Relaxed structures from a DFT study of Ta(CH3O)5 adsorbed on Al-terminated Al3Ta(110) precovered with 7.5 CH3 per nm²

They can include metastable forms and reference structures, such as a clean host or a free molecule. Learned potentials proposed many of the starting structures, and made any amorphous part.

A slab (Al88C14H42Ta24), relaxed in rev-vdW-DF2 with the first 64 atoms held:
168
Lattice="13.8361 0 0 -3.2695 13.4442 0 0 0 25" pbc="T T F"
Al 2.39 0.84 6
Al 9.308 0.84 6
Al 0.252 2.521 6
Al 7.17 2.521 6
Al 5.032 4.201 6
Al 11.95 4.201 6
Al 2.893 5.882 6
Al 9.811 5.882 6
Al 0.755 7.562 6
Al 7.673 7.562 6
Al -1.383 9.243 6
Al 5.535 9.243 6
Al 3.397 10.923 6
Al 10.315 10.923 6
Al 1.259 12.604 6
Al 8.177 12.604 6
Al 0 0 7.36
Ta 6.918 0 7.36
Al 4.78 1.681 7.36
Ta 11.698 1.681 7.36
Ta 2.642 3.361 7.36
Al 9.56 3.361 7.36
Al 0.503 5.042 7.36
Ta 7.421 5.042 7.36
Ta -1.635 6.722 7.36
Al 5.283 6.722 7.36
Ta 3.145 8.403 7.36
Al 10.063 8.403 7.36
Al 1.007 10.083 7.36
Ta 7.925 10.083 7.36
Ta -1.131 11.764 7.36
Al 5.787 11.764 7.36
Al 2.39 0.84 8.72
Al 9.308 0.84 8.72
Al 0.252 2.521 8.72
Al 7.17 2.521 8.72
Al 5.032 4.201 8.72
Al 11.95 4.201 8.72
Al 2.893 5.882 8.72
Al 9.811 5.882 8.72
Al 0.755 7.562 8.72
Al 7.673 7.562 8.72
Al -1.383 9.243 8.72
Al 5.535 9.243 8.72
Al 3.397 10.923 8.72
Al 10.315 10.923 8.72
Al 1.259 12.604 8.72
Al 8.177 12.604 8.72
Ta 0 0 10.079
Al 6.918 0 10.079
Ta 4.78 1.681 10.079
Al 11.698 1.681 10.079
Al 2.642 3.361 10.079
Ta 9.56 3.361 10.079
Ta 0.503 5.042 10.079
Al 7.421 5.042 10.079
Al -1.635 6.722 10.079
Ta 5.283 6.722 10.079
Al 3.145 8.403 10.079
Ta 10.063 8.403 10.079
Ta 1.007 10.083 10.079
Al 7.925 10.083 10.079
Al -1.131 11.764 10.079
Ta 5.787 11.764 10.079
Al 2.38 0.831 11.332
Al 7.663 7.553 11.332
Al 9.337 0.862 11.401
Al 0.784 7.584 11.401
Al 0.231 2.474 11.477
Al 7.198 2.528 11.463
Al 5.032 4.205 11.458
Al 11.955 4.194 11.455
Al 2.873 5.867 11.477
Al 9.812 5.912 11.471
Al 5.514 9.196 11.477
Al -1.355 9.25 11.463
Al 3.402 10.916 11.455
Al 10.315 10.927 11.458
Al 1.259 12.634 11.471
Al 8.156 12.589 11.477
Ta 6.957 0.008 12.702
Ta 2.647 3.288 12.701
Ta 7.417 5.065 12.704
Ta -1.596 6.73 12.702
Ta 7.93 10.01 12.701
Ta -1.136 11.787 12.704
Ta 11.671 1.676 12.846
Ta 3.118 8.399 12.846
Al 9.581 3.478 12.946
Al 0.5 4.955 12.918
Al 1.028 10.2 12.946
Al 5.783 11.677 12.919
Al 4.854 1.713 13.032
Al 5.218 6.661 13.009
Al 10.137 8.435 13.032
Al 10.502 13.384 13.009
Al 2.408 0.813 13.888
Al 7.691 7.535 13.888
Al 9.258 0.762 13.996
Al 0.705 7.484 13.996
Al 5.1 4.198 14.238
Al 12.033 4.336 14.226
Al 10.383 10.92 14.238
Al 3.481 11.058 14.226
Al 0.309 2.459 14.284
Al 7.18 2.469 14.277
Al 2.815 5.601 14.261
Al 9.812 5.943 14.283
Al -1.373 9.191 14.277
Al 5.592 9.181 14.284
Al 8.099 12.323 14.261
Al 1.259 12.665 14.283
H 11.578 1.904 15.089
H 3.024 8.626 15.089
C 10.484 1.709 15.309
C 1.931 8.431 15.309
H 10.059 2.667 15.629
H 1.505 9.389 15.629
H 10.535 1.027 16.168
C 0.46 1.864 16.208
C 12.325 4.503 16.215
C 5.276 4.692 16.19
C 2.217 5.458 16.176
H 1.982 7.75 16.168
C 5.743 8.586 16.208
C 3.772 11.225 16.215
C 10.559 11.414 16.19
C 7.5 12.18 16.176
H 0.937 0.872 16.288
C 7.377 2.244 16.272
H 1.147 5.673 16.319
C 9.519 6.195 16.263
H 6.221 7.594 16.288
C -1.177 8.966 16.272
H 6.43 12.394 16.319
C 0.967 12.918 16.263
H 2.379 4.396 16.422
H 6.348 4.702 16.431
H 4.881 5.696 16.396
H 7.662 11.118 16.423
H -2.205 11.424 16.431
H 10.164 12.418 16.395
H 7.886 1.302 16.527
H -0.498 4.21 16.516
H 12.196 5.567 16.46
H 8.544 6.652 16.499
H -0.668 8.023 16.528
H 4.784 10.93 16.516
H 3.645 12.29 16.46
H -0.007 13.377 16.499
H 5.024 0.099 16.708
H 13.309 1.785 16.693
H 6.371 2.203 16.72
H 7.922 3.073 16.749
H 10.306 6.823 16.708
H 4.756 8.506 16.693
H 11.654 8.925 16.72
H -0.631 9.795 16.749
H 1.075 2.569 16.79
H 11.615 3.921 16.821
H 9.538 5.213 16.764
H 6.358 9.291 16.79
H 3.06 10.645 16.821
H 0.983 11.935 16.764
H 4.766 3.977 16.854
H 2.791 6.057 16.898
H 10.05 10.699 16.854
H 8.074 12.779 16.898

A slab (Al88C14H42Ta24), relaxed in rev-vdW-DF2 with the first 64 atoms held:
168
Lattice="13.8361 0 0 -3.2695 13.4442 0 0 0 25" pbc="T T F"
Al 2.39 0.84 6
Al 9.308 0.84 6
Al 0.252 2.521 6
Al 7.17 2.521 6
Al 5.032 4.201 6
Al 11.95 4.201 6
Al 2.893 5.882 6
Al 9.811 5.882 6
Al 0.755 7.562 6
Al 7.673 7.562 6
Al -1.383 9.243 6
Al 5.535 9.243 6
Al 3.397 10.923 6
Al 10.315 10.923 6
Al 1.259 12.604 6
Al 8.177 12.604 6
Al 0 0 7.36
Ta 6.918 0 7.36
Al 4.78 1.681 7.36
Ta 11.698 1.681 7.36
Ta 2.642 3.361 7.36
Al 9.56 3.361 7.36
Al 0.503 5.042 7.36
Ta 7.421 5.042 7.36
Ta -1.635 6.722 7.36
Al 5.283 6.722 7.36
Ta 3.145 8.403 7.36
Al 10.063 8.403 7.36
Al 1.007 10.083 7.36
Ta 7.925 10.083 7.36
Ta -1.131 11.764 7.36
Al 5.787 11.764 7.36
Al 2.39 0.84 8.72
Al 9.308 0.84 8.72
Al 0.252 2.521 8.72
Al 7.17 2.521 8.72
Al 5.032 4.201 8.72
Al 11.95 4.201 8.72
Al 2.893 5.882 8.72
Al 9.811 5.882 8.72
Al 0.755 7.562 8.72
Al 7.673 7.562 8.72
Al -1.383 9.243 8.72
Al 5.535 9.243 8.72
Al 3.397 10.923 8.72
Al 10.315 10.923 8.72
Al 1.259 12.604 8.72
Al 8.177 12.604 8.72
Ta 0 0 10.079
Al 6.918 0 10.079
Ta 4.78 1.681 10.079
Al 11.698 1.681 10.079
Al 2.642 3.361 10.079
Ta 9.56 3.361 10.079
Ta 0.503 5.042 10.079
Al 7.421 5.042 10.079
Al -1.635 6.722 10.079
Ta 5.283 6.722 10.079
Al 3.145 8.403 10.079
Ta 10.063 8.403 10.079
Ta 1.007 10.083 10.079
Al 7.925 10.083 10.079
Al -1.131 11.764 10.079
Ta 5.787 11.764 10.079
Al 2.38 0.831 11.331
Al 7.664 7.553 11.331
Al 9.337 0.862 11.401
Al 0.784 7.584 11.401
Al 0.23 2.472 11.476
Al 7.199 2.529 11.463
Al 5.032 4.206 11.458
Al 11.954 4.193 11.455
Al 2.871 5.866 11.479
Al 9.812 5.913 11.47
Al 5.514 9.194 11.476
Al -1.354 9.251 11.463
Al 3.401 10.915 11.455
Al 10.315 10.928 11.458
Al 1.26 12.635 11.47
Al 8.154 12.588 11.479
Ta 6.958 0.008 12.701
Ta 2.646 3.286 12.698
Ta 7.418 5.067 12.708
Ta -1.595 6.73 12.701
Ta 7.93 10.008 12.698
Ta -1.134 11.789 12.708
Ta 11.67 1.675 12.847
Ta 3.118 8.397 12.847
Al 0.497 4.951 12.921
Al 5.78 11.673 12.921
Al 4.857 1.72 13.022
Al 9.582 3.478 12.95
Al 5.218 6.66 13.01
Al 10.14 8.442 13.022
Al 1.029 10.2 12.95
Al 10.501 13.382 13.01
Al 2.41 0.812 13.889
Al 7.693 7.534 13.889
Al 9.26 0.763 13.996
Al 0.707 7.485 13.996
Al 5.101 4.199 14.241
Al 12.031 4.328 14.23
Al 10.384 10.922 14.241
Al 3.479 11.05 14.23
Al 0.312 2.458 14.282
Al 7.182 2.469 14.278
Al 2.813 5.595 14.261
Al 9.829 5.959 14.277
Al -1.371 9.191 14.278
Al 5.595 9.18 14.282
Al 8.096 12.316 14.261
Al 1.276 12.681 14.277
H 11.586 1.893 15.098
H 3.033 8.616 15.098
C 10.493 1.694 15.316
C 1.94 8.416 15.316
H 10.068 2.648 15.646
H 1.514 9.371 15.645
H 10.544 1.003 16.168
C 0.471 1.836 16.201
C 12.257 4.505 16.227
C 5.251 4.686 16.197
C 2.178 5.421 16.163
C 9.51 6.301 16.24
H 1.99 7.726 16.168
C 5.753 8.556 16.2
C 3.707 11.227 16.227
C 10.535 11.41 16.196
C 7.462 12.143 16.163
C 0.958 13.021 16.241
H 0.988 0.864 16.276
C 7.375 2.248 16.274
H 1.099 5.608 16.281
H 6.268 7.583 16.275
C -1.178 8.97 16.274
H 6.383 12.33 16.281
H 3.456 0.342 16.434
H 2.356 4.359 16.395
H 6.321 4.709 16.448
H 12.39 5.582 16.417
H 4.84 5.682 16.409
H 8.739 7.066 16.433
H 7.64 11.081 16.395
H -2.231 11.433 16.446
H 3.837 12.304 16.417
H 10.125 12.406 16.407
H 7.902 1.316 16.532
H -0.652 8.038 16.532
H -0.704 3.979 16.627
H 4.583 10.703 16.625
H 13.318 1.703 16.671
H 6.369 2.186 16.717
H 9.156 5.37 16.715
H 10.43 6.627 16.747
H 4.765 8.426 16.671
H 11.651 8.909 16.717
H 0.605 12.089 16.715
H 1.878 13.348 16.747
H 1.047 2.557 16.8
H 7.904 3.087 16.753
H 11.376 4.169 16.793
H 6.332 9.277 16.8
H -0.649 9.809 16.753
H 2.826 10.889 16.793
H 4.747 3.958 16.85
H 2.721 6.02 16.91
H 10.031 10.683 16.851
H 8.005 12.741 16.91

A slab (Al88C14H42Ta24), relaxed in rev-vdW-DF2 with the first 64 atoms held:
168
Lattice="13.8361 0 0 -3.2695 13.4442 0 0 0 25" pbc="T T F"
Al 2.39 0.84 6
Al 9.308 0.84 6
Al 0.252 2.521 6
Al 7.17 2.521 6
Al 5.032 4.201 6
Al 11.95 4.201 6
Al 2.893 5.882 6
Al 9.811 5.882 6
Al 0.755 7.562 6
Al 7.673 7.562 6
Al -1.383 9.243 6
Al 5.535 9.243 6
Al 3.397 10.923 6
Al 10.315 10.923 6
Al 1.259 12.604 6
Al 8.177 12.604 6
Al 0 0 7.36
Ta 6.918 0 7.36
Al 4.78 1.681 7.36
Ta 11.698 1.681 7.36
Ta 2.642 3.361 7.36
Al 9.56 3.361 7.36
Al 0.503 5.042 7.36
Ta 7.421 5.042 7.36
Ta -1.635 6.722 7.36
Al 5.283 6.722 7.36
Ta 3.145 8.403 7.36
Al 10.063 8.403 7.36
Al 1.007 10.083 7.36
Ta 7.925 10.083 7.36
Ta -1.131 11.764 7.36
Al 5.787 11.764 7.36
Al 2.39 0.84 8.72
Al 9.308 0.84 8.72
Al 0.252 2.521 8.72
Al 7.17 2.521 8.72
Al 5.032 4.201 8.72
Al 11.95 4.201 8.72
Al 2.893 5.882 8.72
Al 9.811 5.882 8.72
Al 0.755 7.562 8.72
Al 7.673 7.562 8.72
Al -1.383 9.243 8.72
Al 5.535 9.243 8.72
Al 3.397 10.923 8.72
Al 10.315 10.923 8.72
Al 1.259 12.604 8.72
Al 8.177 12.604 8.72
Ta 0 0 10.079
Al 6.918 0 10.079
Ta 4.78 1.681 10.079
Al 11.698 1.681 10.079
Al 2.642 3.361 10.079
Ta 9.56 3.361 10.079
Ta 0.503 5.042 10.079
Al 7.421 5.042 10.079
Al -1.635 6.722 10.079
Ta 5.283 6.722 10.079
Al 3.145 8.403 10.079
Ta 10.063 8.403 10.079
Ta 1.007 10.083 10.079
Al 7.925 10.083 10.079
Al -1.131 11.764 10.079
Ta 5.787 11.764 10.079
Al -1.376 9.246 11.332
Al 5.529 9.248 11.335
Al 0.238 2.506 11.399
Al 7.161 2.494 11.404
Al 2.37 0.831 11.452
Al 9.326 0.875 11.479
Al 5.029 4.174 11.461
Al 11.983 4.224 11.469
Al 2.893 5.882 11.461
Al 9.801 5.883 11.466
Al 0.765 7.597 11.46
Al 7.636 7.553 11.479
Al 3.426 10.945 11.48
Al 10.316 10.888 11.472
Al 1.275 12.599 11.451
Al 8.167 12.608 11.451
Ta 2.617 3.361 12.714
Ta 7.408 5.004 12.712
Ta -1.647 6.787 12.703
Ta 3.18 8.413 12.723
Ta 7.892 10.073 12.697
Ta -1.111 11.736 12.694
Ta 6.925 0.032 12.849
Ta 11.765 1.684 12.825
Al 4.687 1.64 12.912
Al 1.054 10.085 12.932
Al 10.555 13.309 12.94
Al 9.656 3.434 12.991
Al 0.542 5.165 12.955
Al 5.254 6.65 13.017
Al 5.793 11.802 12.971
Al 9.979 8.365 13.064
Al 5.551 9.223 13.894
Al -1.394 9.257 13.885
Al 0.342 2.624 14
Al 7.216 2.604 14.009
Al 9.461 0.928 14.247
Al 12.037 4.455 14.242
Al 8.136 12.427 14.211
Al 1.152 12.459 14.214
Al 2.401 0.858 14.262
Al 5.043 4.218 14.271
Al 2.863 5.893 14.255
Al 9.743 5.897 14.257
Al 7.604 7.566 14.278
Al 0.764 7.666 14.278
Al 3.446 10.872 14.291
Al 10.353 10.861 14.299
H 11.938 1.374 15.038
H 6.612 0.078 15.084
C 6.518 1.187 15.295
C 13.018 1.599 15.295
H 13.46 0.642 15.599
H 5.474 1.365 15.581
H 7.158 1.311 16.178
C 9.453 1.571 16.167
H 12.927 2.257 16.17
C 12.623 4.574 16.165
C 9.585 5.585 16.244
C 2.532 5.719 16.236
C 7.117 7.778 16.23
C 0.471 8.269 16.184
C 4.065 10.837 16.212
C 1.076 12.035 16.185
C 7.73 12.25 16.18
C 2.301 1.108 16.26
H 8.987 2.563 16.281
C 5.31 4.066 16.265
H -0.139 4.373 16.31
H -0.057 9.234 16.267
H 5.146 10.631 16.297
C 10.618 10.685 16.29
H 12.445 5.627 16.435
H 6.361 8.555 16.433
H 1.453 11.026 16.397
H 7.984 11.212 16.443
H 6.66 12.387 16.387
H 10.503 1.676 16.482
H 1.83 2.07 16.516
H 6.34 3.767 16.519
H 2.747 4.687 16.547
H 8.521 5.541 16.511
H 1.496 5.945 16.516
H -2.194 10.366 16.543
H 0.011 12.053 16.458
H 10.047 4.639 16.552
H 3.317 1.121 16.684
H 4.614 3.357 16.74
H 5.142 5.057 16.713
H 6.745 6.834 16.657
H -0.125 7.524 16.735
H 1.441 8.39 16.693
H 9.916 9.956 16.724
H 3.88 11.795 16.725
H 1.742 0.302 16.761
H 3.188 6.403 16.798
H 10.059 6.399 16.816
H 8.027 8.075 16.779
H 3.537 10.041 16.762
H 10.45 11.655 16.785
H 1.615 12.743 16.83
H 8.297 12.927 16.835
H 8.972 0.882 16.876
H 12.056 3.948 16.871

A slab (Al88C14H42Ta24), relaxed in rev-vdW-DF2 with the first 64 atoms held:
168
Lattice="13.8361 0 0 -3.2695 13.4442 0 0 0 25" pbc="T T F"
Al 2.39 0.84 6
Al 9.308 0.84 6
Al 0.252 2.521 6
Al 7.17 2.521 6
Al 5.032 4.201 6
Al 11.95 4.201 6
Al 2.893 5.882 6
Al 9.811 5.882 6
Al 0.755 7.562 6
Al 7.673 7.562 6
Al -1.383 9.243 6
Al 5.535 9.243 6
Al 3.397 10.923 6
Al 10.315 10.923 6
Al 1.259 12.604 6
Al 8.177 12.604 6
Al 0 0 7.36
Ta 6.918 0 7.36
Al 4.78 1.681 7.36
Ta 11.698 1.681 7.36
Ta 2.642 3.361 7.36
Al 9.56 3.361 7.36
Al 0.503 5.042 7.36
Ta 7.421 5.042 7.36
Ta -1.635 6.722 7.36
Al 5.283 6.722 7.36
Ta 3.145 8.403 7.36
Al 10.063 8.403 7.36
Al 1.007 10.083 7.36
Ta 7.925 10.083 7.36
Ta -1.131 11.764 7.36
Al 5.787 11.764 7.36
Al 2.39 0.84 8.72
Al 9.308 0.84 8.72
Al 0.252 2.521 8.72
Al 7.17 2.521 8.72
Al 5.032 4.201 8.72
Al 11.95 4.201 8.72
Al 2.893 5.882 8.72
Al 9.811 5.882 8.72
Al 0.755 7.562 8.72
Al 7.673 7.562 8.72
Al -1.383 9.243 8.72
Al 5.535 9.243 8.72
Al 3.397 10.923 8.72
Al 10.315 10.923 8.72
Al 1.259 12.604 8.72
Al 8.177 12.604 8.72
Ta 0 0 10.079
Al 6.918 0 10.079
Ta 4.78 1.681 10.079
Al 11.698 1.681 10.079
Al 2.642 3.361 10.079
Ta 9.56 3.361 10.079
Ta 0.503 5.042 10.079
Al 7.421 5.042 10.079
Al -1.635 6.722 10.079
Ta 5.283 6.722 10.079
Al 3.145 8.403 10.079
Ta 10.063 8.403 10.079
Ta 1.007 10.083 10.079
Al 7.925 10.083 10.079
Al -1.131 11.764 10.079
Ta 5.787 11.764 10.079
Al 2.388 0.834 11.332
Al 0.768 7.565 11.327
Al 9.332 0.866 11.403
Al 7.656 7.522 11.401
Al 0.238 2.475 11.475
Al 7.203 2.539 11.478
Al 5.045 4.195 11.455
Al 11.957 4.189 11.453
Al 2.871 5.869 11.455
Al 9.818 5.916 11.483
Al 5.527 9.202 11.457
Al -1.336 9.264 11.468
Al 3.381 10.924 11.458
Al 10.316 10.938 11.462
Al 1.264 12.636 11.472
Al 8.144 12.589 11.494
Ta 6.953 0.003 12.716
Ta 2.641 3.316 12.7
Ta -1.557 6.727 12.676
Ta 3.111 8.396 12.719
Ta 7.935 10.01 12.694
Ta -1.117 11.806 12.714
Ta 11.678 1.677 12.84
Al 4.837 1.701 12.946
Al 0.512 4.974 12.939
Ta 7.409 5.056 12.853
Al 5.176 6.671 12.939
Al 9.611 3.495 12.984
Al 10.19 8.479 12.99
Al 1.03 10.161 12.998
Al 5.737 11.639 12.978
Al 10.496 13.378 13.021
Al 2.402 0.827 13.896
Al 0.763 7.566 13.886
Al 9.273 0.743 13.988
Al 7.752 7.616 13.991
Al 4.912 4.118 14.236
Al 12.084 4.284 14.231
Al 7.154 2.425 14.293
Al 0.334 2.47 14.269
Al 2.797 5.834 14.252
Al 10.091 6.066 14.263
Al -1.295 9.216 14.287
Al 5.568 9.222 14.275
Al 3.367 10.898 14.251
Al 10.412 10.916 14.258
Al 8.088 12.28 14.272
Al 1.302 12.696 14.28
H 11.619 1.854 15.076
H 7.224 5.058 15.073
C 10.522 1.675 15.293
C 7.161 6.169 15.287
H 10.112 2.632 15.634
H 6.139 6.35 15.636
H 10.566 0.978 16.14
C 2.106 6.042 16.145
H 7.852 6.277 16.132
H 3.92 0.918 16.245
C 0.634 1.837 16.174
C 4.812 4.189 16.25
C 12.216 4.317 16.248
H 1.068 6.413 16.216
C 10.083 6.703 16.176
C -0.811 9.145 16.247
C 2.946 10.671 16.213
C 10.561 11.334 16.228
C 7.479 12.135 16.186
C 1.024 13.325 16.182
H 1.353 1.004 16.274
C 7.431 2.23 16.282
H 9.571 7.672 16.3
C 5.718 8.959 16.268
H 6.398 12.319 16.304
H 11.147 6.864 16.408
H 1.886 10.857 16.431
H 7.659 11.078 16.437
H 8.099 1.388 16.52
H -1.005 5.189 16.521
H -0.114 8.332 16.509
H 3.162 9.632 16.495
H -2.207 11.369 16.485
H 10.132 12.316 16.468
H -0.304 1.487 16.637
H 4.13 3.383 16.571
H 4.4 5.135 16.624
H 5.016 8.192 16.633
H 6.736 8.666 16.569
H -0.349 10.092 16.565
H 6.459 2.004 16.745
H 12.673 3.423 16.685
H 5.783 4.044 16.736
H 11.232 4.443 16.718
H 2.122 5.068 16.659
H 2.736 6.755 16.704
H 0.307 12.679 16.714
H 1.985 13.3 16.719
H 1.036 2.673 16.771
H 7.841 3.134 16.763
H -1.724 8.989 16.844
H 5.485 9.902 16.784
H 3.547 11.346 16.844
H 9.68 6.001 16.922
H 10.069 10.578 16.859
H 8.02 12.748 16.922

A slab (Al88C19H57O5Ta25), relaxed in rev-vdW-DF2 with the first 64 atoms held:
194
Lattice="13.8361 0 0 -3.2695 13.4442 0 0 0 30" pbc="T T F"
Al 2.39 0.84 6
Al 9.308 0.84 6
Al 0.252 2.521 6
Al 7.17 2.521 6
Al 5.032 4.201 6
Al 11.95 4.201 6
Al 2.893 5.882 6
Al 9.811 5.882 6
Al 0.755 7.562 6
Al 7.673 7.562 6
Al -1.383 9.243 6
Al 5.535 9.243 6
Al 3.397 10.923 6
Al 10.315 10.923 6
Al 1.259 12.604 6
Al 8.177 12.604 6
Al 0 0 7.36
Ta 6.918 0 7.36
Al 4.78 1.681 7.36
Ta 11.698 1.681 7.36
Ta 2.642 3.361 7.36
Al 9.56 3.361 7.36
Al 0.503 5.042 7.36
Ta 7.421 5.042 7.36
Ta -1.635 6.722 7.36
Al 5.283 6.722 7.36
Ta 3.145 8.403 7.36
Al 10.063 8.403 7.36
Al 1.007 10.083 7.36
Ta 7.925 10.083 7.36
Ta -1.131 11.764 7.36
Al 5.787 11.764 7.36
Al 2.39 0.84 8.72
Al 9.308 0.84 8.72
Al 0.252 2.521 8.72
Al 7.17 2.521 8.72
Al 5.032 4.201 8.72
Al 11.95 4.201 8.72
Al 2.893 5.882 8.72
Al 9.811 5.882 8.72
Al 0.755 7.562 8.72
Al 7.673 7.562 8.72
Al -1.383 9.243 8.72
Al 5.535 9.243 8.72
Al 3.397 10.923 8.72
Al 10.315 10.923 8.72
Al 1.259 12.604 8.72
Al 8.177 12.604 8.72
Ta 0 0 10.079
Al 6.918 0 10.079
Ta 4.78 1.681 10.079
Al 11.698 1.681 10.079
Al 2.642 3.361 10.079
Ta 9.56 3.361 10.079
Ta 0.503 5.042 10.079
Al 7.421 5.042 10.079
Al -1.635 6.722 10.079
Ta 5.283 6.722 10.079
Al 3.145 8.403 10.079
Ta 10.063 8.403 10.079
Ta 1.007 10.083 10.079
Al 7.925 10.083 10.079
Al -1.131 11.764 10.079
Ta 5.787 11.764 10.079
Al 2.38 0.831 11.335
Al 7.664 7.553 11.331
Al 9.336 0.862 11.402
Al 0.784 7.584 11.403
Al 0.23 2.475 11.476
Al 7.197 2.528 11.465
Al 5.033 4.206 11.458
Al 11.954 4.194 11.456
Al 2.873 5.867 11.473
Al 9.812 5.911 11.472
Al -1.356 9.25 11.463
Al 5.513 9.197 11.475
Al 3.401 10.916 11.455
Al 10.315 10.928 11.454
Al 1.258 12.632 11.474
Al 8.156 12.589 11.475
Ta 6.954 0.007 12.704
Ta 2.649 3.29 12.703
Ta 7.419 5.068 12.703
Ta -1.596 6.73 12.704
Ta 7.93 10.011 12.699
Ta -1.139 11.787 12.701
Ta 11.669 1.676 12.848
Ta 3.118 8.397 12.847
Al 9.579 3.476 12.949
Al 0.5 4.955 12.92
Al 1.025 10.197 12.943
Al 5.783 11.679 12.916
Al 4.85 1.708 13.046
Al 5.223 6.666 12.999
Al 10.136 8.434 13.033
Al 10.505 13.389 13.004
Al 2.408 0.811 13.895
Al 7.692 7.536 13.888
Al 9.253 0.763 13.998
Al 0.702 7.487 14.001
Al 5.101 4.199 14.23
Al 12.031 4.335 14.228
Al 2.823 5.612 14.249
Al 10.379 10.921 14.222
Al 3.482 11.059 14.226
Al 0.309 2.459 14.284
Al 7.176 2.467 14.28
Al 9.811 5.944 14.287
Al -1.376 9.192 14.282
Al 5.592 9.182 14.282
Al 8.099 12.327 14.254
Al 1.251 12.655 14.291
H 11.575 1.898 15.098
H 3.018 8.628 15.094
C 10.482 1.701 15.316
C 1.925 8.433 15.318
H 10.056 2.657 15.644
H 1.5 9.393 15.636
H 10.53 1.011 16.169
C 0.458 1.881 16.212
C 12.324 4.498 16.217
C 5.312 4.774 16.158
C 2.228 5.457 16.163
H 1.978 7.753 16.178
C 5.76 8.591 16.207
C 3.797 11.216 16.212
C 10.553 11.452 16.163
C 7.498 12.165 16.166
H 0.995 0.923 16.325
C 7.354 2.262 16.279
H 1.158 5.674 16.303
H 4.918 5.784 16.33
C 9.523 6.193 16.267
H 6.264 7.614 16.292
C -1.196 8.985 16.282
H 6.431 12.391 16.315
C 0.955 12.789 16.279
H 2.385 4.393 16.402
H 6.391 4.797 16.37
H 7.649 11.098 16.396
H -2.21 11.449 16.401
H 10.176 12.465 16.357
H 7.864 1.323 16.545
H -0.496 4.212 16.513
H 12.189 5.562 16.466
H 8.553 6.66 16.505
H -0.688 8.044 16.546
H 4.819 10.938 16.498
H 3.654 12.277 16.462
H -0.032 13.202 16.54
H 13.304 1.754 16.678
H 6.343 2.219 16.715
H 10.317 6.812 16.712
H 4.775 8.487 16.692
H 11.632 8.947 16.724
H 1.003 11.779 16.72
H 1.016 2.63 16.795
H 7.891 3.097 16.756
H 11.623 3.909 16.826
H 9.533 5.21 16.768
H 6.354 9.315 16.786
H -0.652 9.818 16.755
H 3.104 10.62 16.823
H 10.035 10.752 16.837
H 1.722 13.408 16.768
H 4.824 4.089 16.864
H 2.804 6.051 16.888
H 8.083 12.748 16.891
H 3.439 2.202 17.265
H 11.552 1.181 18.384
C 3.503 2.281 18.366
H 4.537 2.043 18.667
H 3.273 3.319 18.663
H 1.03 5.079 18.727
H -1.006 12.059 18.837
O 2.61 1.37 18.964
H -2.631 11.315 19.003
H 9.115 13.269 19.224
C 12.028 0.864 19.329
H -0.51 4.333 19.273
C -1.838 11.863 19.538
O 13.088 1.74 19.638
C 0.516 4.603 19.58
O 1.21 3.456 19.999
H 11.265 0.898 20.125
O -2.326 13.071 20.051
Ta 1.097 1.534 20.153
H 0.462 5.334 20.403
H -1.468 11.228 20.361
O 1.47 1.568 22.019
H 1.808 3.567 22.491
C 1.74 2.578 22.974
H 2.692 2.356 23.48
H 0.937 2.596 23.727
